Relaxed structures: Y2NiAl4Si2

In Y2NiAl4Si2, every Y atom was replaced by La, Gd, Dy or Lu. Each began in the structure of Y2NiAl4Si2, and the atoms and the lattice relaxed within its symmetry.

Y2NiAl4Si2 (I4/mmm), relaxed in PBEsol (VASP):
{"group": "I4/mmm", "cell": {"a": 4.075, "c": 19.093}, "sites": [["Al", "8g", 0, 0.5, 0.0686], ["Ni", "2a", 0, 0, 0], ["Si", "4e", 0, 0, 0.3394], ["Y", "4e", 0, 0, 0.1875]]}

Y2NiAl4Si2 (I4/mmm), relaxed in rMS-RPBEl (VASP):
{"group": "I4/mmm", "cell": {"a": 4.115, "c": 19.297}, "sites": [["Al", "8g", 0, 0.5, 0.0681], ["Ni", "2a", 0, 0, 0], ["Si", "4e", 0, 0, 0.3407], ["Y", "4e", 0, 0, 0.1877]]}

La2NiAl4Si2 (I4/mmm), relaxed in r2SCAN (VASP):
{"group": "I4/mmm", "cell": {"a": 4.219, "c": 19.889}, "sites": [["Al", "8g", 0, 0.5, 0.0651], ["La", "4e", 0, 0, 0.185], ["Ni", "2a", 0, 0, 0], ["Si", "4e", 0, 0, 0.3496]]}

Lu2NiAl4Si2 (I4/mmm), relaxed in r2SCAN (VASP):
{"group": "I4/mmm", "cell": {"a": 4.043, "c": 18.886}, "sites": [["Al", "8g", 0, 0.5, 0.0693], ["Lu", "4e", 0, 0, 0.1879], ["Ni", "2a", 0, 0, 0], ["Si", "4e", 0, 0, 0.3375]]}

Lu2NiAl4Si2 (I4/mmm), relaxed in rMS-RPBEl (VASP):
{"group": "I4/mmm", "cell": {"a": 4.053, "c": 19.021}, "sites": [["Al", "8g", 0, 0.5, 0.0696], ["Lu", "4e", 0, 0, 0.1888], ["Ni", "2a", 0, 0, 0], ["Si", "4e", 0, 0, 0.3373]]}
